Relaxed crystal structures

LiZnNbO4 (P4322), relaxed in HSE06:
{"group": "P4_322", "cell": {"a": 6.078, "c": 8.384}, "sites": [["Li", "4a", 0, 0.2165, 0], ["Zn", "4c", 0.2582, 0.2582, 0.625], ["Nb", "4b", 0.5, 0.2152, 0], ["O", "8d", 0.0196, 0.2651, 0.2541], ["O", "8d", 0.2672, 0.4823, 0.0176]]}
